Relaxed surfaces of PtNi7 (Fm-3m)

Miller indices refer to the conventional cell with roughly a = 7.1 Å. A slab's termination, or an adsorbate's site, needn't be the most stable one. Unless it was free, the lattice is the bulk crystal's, which may come from another functional.

A (111) slab (21 Ni and 3 Pt atoms, net moment 17.9 μB), relaxed in r2SCAN with the first 8 atoms held:
24
Lattice="5.0341 0 0 -2.5171 4.3597 0 0 0 24.4958" pbc="T T F"
Ni 0 0 11.22
Ni 2.517 0 11.22
Ni -1.259 2.18 11.22
Ni 1.259 2.18 11.22
Ni 0 1.453 13.275
Pt 2.517 1.453 13.275
Ni -1.259 3.633 13.275
Ni 1.259 3.633 13.275
Ni 0 1.42 7.13
Ni -1.287 3.65 7.13
Ni 1.287 3.65 7.13
Ni 2.517 1.453 7.168
Ni 1.256 0.725 9.181
Ni 3.778 0.725 9.181
Pt 0 2.906 9.155
Ni 2.517 2.909 9.181
Ni 1.252 0.723 15.334
Ni 3.782 0.723 15.334
Ni 0 2.906 15.32
Ni 2.517 2.914 15.334
Ni -1.257 2.18 17.334
Ni 1.257 2.18 17.334
Ni 0 4.358 17.334
Pt 0 0 17.418

A (331) slab (49 Ni and 7 Pt atoms, net moment 41.4 μB), relaxed in r2SCAN with the first 24 atoms held:
56
Lattice="5.0341 0 0 2.5171 10.9716 0 0 0 24.8363" pbc="T T F"
Ni 2.517 4.62 10.377
Ni 5.034 4.62 10.377
Ni 3.776 10.105 10.377
Ni 6.293 10.105 10.377
Ni 2.517 1.155 11.193
Pt 5.034 1.155 11.193
Ni 3.776 6.641 11.193
Ni 6.293 6.641 11.193
Ni 1.259 3.176 12.01
Ni 3.776 3.176 12.01
Ni 2.517 8.662 12.01
Ni 5.034 8.662 12.01
Pt 2.517 5.197 12.826
Ni 5.034 5.197 12.826
Ni 3.776 10.683 12.826
Ni 6.293 10.683 12.826
Ni 2.517 1.732 13.643
Ni 5.034 1.732 13.643
Ni 3.776 7.218 13.643
Ni 6.293 7.218 13.643
Ni 1.259 3.753 14.46
Ni 3.776 3.753 14.46
Ni 2.517 9.239 14.46
Pt 5.034 9.239 14.46
Ni 5.034 7.53 7.188
Ni 1.229 1.939 7.274
Ni 3.806 1.939 7.274
Ni 2.517 7.537 7.277
Pt 2.517 4.008 7.867
Ni 3.748 9.555 7.928
Ni 6.32 9.555 7.928
Ni 5.034 4.016 7.952
Ni 2.517 0.512 8.742
Ni 5.034 0.504 8.717
Ni 3.78 6.012 8.714
Ni 6.288 6.012 8.714
Pt 5.034 8.074 9.546
Ni 1.269 2.593 9.557
Ni 3.765 2.593 9.557
Ni 2.517 8.069 9.57
Ni 5.034 5.79 15.249
Ni 1.256 0.323 15.267
Ni 3.779 0.323 15.267
Ni 2.517 5.806 15.284
Ni 2.517 2.365 16.114
Ni 3.765 7.831 16.102
Ni 6.303 7.831 16.102
Pt 5.034 2.388 16.185
Ni 1.271 4.401 16.886
Ni 3.763 4.401 16.886
Ni 2.517 9.815 16.874
Ni 5.034 9.81 16.916
Ni 1.289 0.756 17.571
Ni 3.745 0.756 17.571
Ni 5.034 6.371 17.589
Pt 2.517 6.403 17.727

A (110) slab (35 Ni and 5 Pt atoms, net moment 29.5 μB), relaxed in r2SCAN:
40
Lattice="5.0341 0 0 0 7.1193 0 0 0 26.8053" pbc="T T F"
Ni 1.293 1.85 7.277
Ni 3.741 1.85 7.277
Pt 0 7.092 8.311
Ni 0 3.58 8.413
Ni 2.517 3.585 8.368
Ni 2.517 7.109 8.395
Ni 1.249 1.748 9.646
Ni 3.785 1.748 9.646
Ni 1.255 5.34 9.593
Ni 3.779 5.34 9.593
Ni 0 3.58 10.896
Pt 2.517 3.55 10.873
Ni 0 7.09 10.88
Ni 2.517 7.09 10.901
Ni 1.258 1.775 12.14
Ni 3.776 1.775 12.14
Ni 1.26 5.33 12.151
Ni 3.774 5.33 12.151
Pt 0 0.001 13.403
Ni 2.517 0.007 13.403
Ni 0 3.548 13.403
Ni 2.517 3.549 13.403
Ni 1.258 1.775 14.665
Ni 3.776 1.775 14.665
Ni 1.26 5.33 14.655
Ni 3.774 5.33 14.655
Ni 0 3.58 15.909
Pt 2.517 3.55 15.932
Ni 0 7.09 15.925
Ni 2.517 7.09 15.904
Ni 1.249 1.748 17.159
Ni 3.785 1.748 17.159
Ni 1.255 5.34 17.212
Ni 3.779 5.34 17.212
Ni 0 3.58 18.392
Ni 2.517 3.585 18.437
Ni 2.517 7.109 18.41
Pt 0 7.092 18.494
Ni 1.293 1.85 19.528
Ni 3.741 1.85 19.528

A (100) slab (21 Ni and 3 Pt atoms, net moment 17.3 μB), relaxed in r2SCAN with the first 8 atoms held:
24
Lattice="5.0341 0 0 0 5.0341 0 0 0 23.1191" pbc="T T F"
Ni 1.259 1.259 10.67
Ni 3.776 1.259 10.67
Ni 1.259 3.776 10.67
Ni 3.776 3.776 10.67
Ni 0 0 12.449
Ni 2.517 0 12.449
Ni 0 2.517 12.449
Pt 2.517 2.517 12.449
Ni 1.324 1.324 7.188
Ni 3.71 1.324 7.188
Ni 1.324 3.71 7.188
Ni 3.71 3.71 7.188
Pt 0 0 8.832
Ni 2.517 0 8.881
Ni 0 2.517 8.881
Ni 2.517 2.517 8.945
Ni 1.248 1.248 14.238
Ni 3.786 1.248 14.238
Ni 1.248 3.786 14.238
Ni 3.786 3.786 14.238
Ni 2.517 0 15.906
Ni 0 2.517 15.906
Ni 2.517 2.517 15.883
Pt 0 0 16.043
